Relaxed surfaces of PbLa2Te4 (I-42d)

Miller indices refer to the conventional cell with roughly a = 9.7 Å, c = 9.7 Å. A slab's termination, or an adsorbate's site, needn't be the most stable one. Unless it was free, the lattice is the bulk crystal's, which may come from another functional.

A (100) slab (12 La, 6 Pb and 24 Te atoms), relaxed in r2SCAN+rVV10:
42
Lattice="9.7038 0 0 0 9.7391 0 0 0 30.1958" pbc="T T F"
Pb 0.581 0.105 8.017
Te 3.398 8.984 8.391
Te 1.325 3.044 8.461
La 2.417 6.011 9.402
Te 9.023 6.822 9.383
Te 5.521 5.367 9.503
La 8.356 3.757 10.261
La 6.138 8.427 10.287
Te 9.009 0.533 10.783
Te 5.649 1.855 10.964
La 2.469 1.276 11.253
Te 1.686 4.317 12.009
Te 3.083 7.901 11.969
Pb 4.852 4.639 12.551
Pb 9.662 7.479 12.614
Te 8.005 4.332 13.384
Te 6.504 7.858 13.377
La 7.177 1.239 13.978
Te 0.628 0.533 14.336
Te 4.052 1.886 14.41
La 1.224 3.652 15.098
La 3.472 8.522 15.098
Te 4.052 5.418 15.786
Te 0.628 6.771 15.859
La 7.177 6.065 16.218
Te 8.005 2.972 16.812
Te 6.504 9.186 16.819
Pb 4.852 2.665 17.645
Pb 9.662 9.564 17.582
Te 1.686 2.987 18.187
Te 3.083 9.142 18.227
La 2.469 6.029 18.943
Te 5.649 5.449 19.232
Te 9.009 6.771 19.413
La 8.356 3.547 19.935
La 6.138 8.616 19.909
Te 5.521 1.937 20.693
Te 9.023 0.482 20.813
La 2.417 1.293 20.794
Te 1.325 4.261 21.735
Te 3.398 8.06 21.804
Pb 0.581 7.2 22.179

A (100) slab (12 La, 6 Pb and 24 Te atoms), relaxed in r2SCAN+rVV10 with the first 14 atoms held:
42
Lattice="9.7038 0 0 0 9.7391 0 0 0 29.4762" pbc="T T F"
Pb 4.852 4.87 12.672
Pb 0 7.304 12.672
Te 7.999 4.34 13.391
Te 6.556 7.834 13.391
La 7.278 1.217 13.947
Te 0.72 0.529 14.376
Te 4.132 1.905 14.376
La 1.275 3.652 15.098
La 3.577 8.522 15.098
Te 4.132 5.399 15.819
Te 0.72 6.775 15.819
La 7.278 6.087 16.248
Te 7.999 2.964 16.804
Te 6.556 9.21 16.804
Pb 4.306 2.474 8.08
Pb 0.546 9.7 8.08
Te 1.368 3.182 8.187
Te 3.484 8.992 8.187
Te 5.533 5.299 9.091
Te 9.023 6.875 9.091
La 2.426 6.087 9.337
La 8.39 3.846 10.286
La 6.166 8.328 10.286
Te 9.003 0.657 10.739
Te 5.553 1.778 10.739
La 2.426 1.217 11.641
Te 1.652 4.332 11.883
Te 3.2 7.842 11.883
Pb 4.823 2.631 17.906
Pb 0.029 9.543 17.906
Te 1.74 3.149 18.258
Te 3.112 9.024 18.258
Te 5.572 5.461 19.142
Te 8.984 6.713 19.142
La 2.426 6.087 19.925
La 8.41 3.589 19.994
La 6.146 8.584 19.994
Te 9.006 0.468 20.764
Te 5.549 1.967 20.764
La 2.426 1.217 20.886
Te 1.186 4.014 21.981
Te 3.666 8.16 21.981

A (112) slab (12 La, 6 Pb and 24 Te atoms), relaxed in r2SCAN+rVV10 with the first 18 atoms held:
42
Lattice="8.414 0 0 0 13.7233 0 0 0 27.2791" pbc="T T F"
Te 5.314 1.717 11.517
Te 1.107 8.576 11.517
Te 3.871 10.989 11.791
Te 8.078 13.027 11.791
Te 2.243 5.148 12.323
Te 6.45 5.145 12.323
La 0 2.617 12.873
La 4.207 7.675 12.873
Te 2.46 0.696 13.775
Te 6.667 9.596 13.775
La 1.327 11.106 13.815
La 5.534 12.91 13.815
Pb 4.166 3.431 14.337
Pb 8.373 6.862 14.337
Te 6.702 1.714 15.488
Te 2.495 8.578 15.488
Te 1.053 4.127 15.762
Te 5.26 6.165 15.762
Te 6.415 3.726 7.897
Te 2.208 6.566 7.897
Te 0.814 11.843 8.209
Te 5.021 12.173 8.209
La 7.132 0.834 9.017
La 2.925 9.458 9.017
La 4.073 4.552 9.721
La 8.28 5.741 9.721
Te 1.256 2.655 9.806
Te 5.463 7.637 9.806
Pb 7.059 10.638 10.07
Pb 2.852 13.378 10.07
Te 3.705 12.037 16.52
Te 7.912 11.978 16.52
La 1.537 0.972 16.824
La 5.744 9.321 16.824
La 6.94 4.241 17.696
La 2.733 6.052 17.696
Pb 6.015 0.401 18.157
Te 3.971 2.973 18.153
Te 8.178 7.32 18.153
Pb 1.808 9.892 18.157
Te 8.326 1.968 19.386
Te 4.119 8.324 19.386

A (211) slab (12 La, 6 Pb and 24 Te atoms), relaxed in r2SCAN+rVV10 with the first 18 atoms held:
42
Lattice="8.414 0 0 0.0407 13.7482 0 0 0 27.5049" pbc="T T F"
Te 4.502 2.583 11.54
Te 0.318 9.456 11.541
Te 1.706 4.998 11.757
Te 5.878 6.99 11.784
Te 3.353 12.842 12.373
Te 7.56 12.843 12.375
La 5.657 10.244 12.83
Pb 1.389 1.696 12.855
Te 3.113 8.432 13.738
Te 7.266 3.55 13.768
Pb 8.414 6.849 13.846
La 4.166 5.175 13.871
La 5.555 0.833 14.291
La 1.45 11.144 14.392
Te 3.095 2.573 15.505
Te 7.32 9.449 15.504
Te 0.241 0.107 15.748
Te 4.525 11.863 15.721
Te 3.13 0.379 7.948
Te 4.768 5.586 8.422
Te 0.641 6.009 8.364
La 2.601 3.36 9.044
Pb 6.747 7.918 8.995
Te 8.372 1.556 9.659
Te 4.273 10.352 9.669
Pb 5.323 13.669 9.947
La 1.44 12.302 10.034
La 2.809 7.636 10.382
La 7.101 4.309 10.487
Te 6.08 6.022 16.185
Te 1.98 6.061 16.695
Pb 4.026 8.957 17.03
La 8.392 3.431 17.056
La 7.032 11.92 17.717
Pb 2.787 0.329 17.807
Te 5.876 1.349 17.814
Te 1.476 10.506 18.001
La 4.331 4.149 18.231
La 7.933 7.69 18.177
Te 1.859 2.6 19.503
Te 5.756 9.646 19.465
Te 7.057 5.006 19.622

A (110) slab (16 La, 8 Pb and 32 Te atoms), relaxed in r2SCAN+rVV10 with the first 22 atoms held:
56
Lattice="8.414 0 0 -2.8589 15.8846 0 0 0 29.3633" pbc="T T F"
La 1.348 5.435 12.064
La 4.125 13.377 12.064
Te 3.06 2.82 12.968
Te 4.448 6.791 12.965
Te 5.837 10.763 12.968
Te -1.188 14.734 12.965
La -0.041 1.464 13.868
La 2.736 9.406 13.868
Te 7.302 4.533 13.985
Te 1.666 12.475 13.985
Pb 4.207 0 14.682
Pb -1.429 7.942 14.682
Te 1.684 6.517 15.378
Te 4.461 14.459 15.378
La 4.228 4.493 15.495
La -1.409 12.435 15.495
Te 1.924 2.014 16.396
Te 6.131 2.014 16.398
Te 0.494 9.956 16.398
Te 4.701 9.956 16.396
La 0.021 4.493 17.299
La 2.798 12.435 17.299
Pb 1.773 3.979 8.105
Te 4.408 2.395 8.391
Te -1.214 10.335 8.385
La 6.755 0.354 9.003
La 1.152 8.522 9.114
Te -0.85 6.056 9.397
Te 1.905 13.95 9.421
Te -2.266 14.201 9.402
Te 3.312 6.156 9.454
Te 0.332 2.545 10.377
La 2.876 0.472 10.54
La 5.692 8.558 10.547
Te 3.111 10.472 10.545
Pb -0.27 12.109 10.775
Pb 5.504 4.188 11.023
Te 5.937 0.611 12.02
Te 0.24 8.494 12.102
Te 5.879 6.508 17.341
Te 0.264 14.482 17.282
Pb 5.424 15.778 18.391
Pb 2.703 8.295 18.628
La 4.126 1.352 18.772
La -1.479 9.447 18.85
Te 5.854 12.516 18.852
Te 3.094 4.454 18.984
Te 7.07 2.89 19.908
Te 0.223 6.766 20.043
Te 1.355 10.803 19.968
Te 2.94 14.743 19.957
La 0.063 13.563 20.289
La 5.708 5.765 20.352
Te 1.856 0.574 20.959
Te 4.691 8.597 20.986
Pb 1.216 3.619 21.229
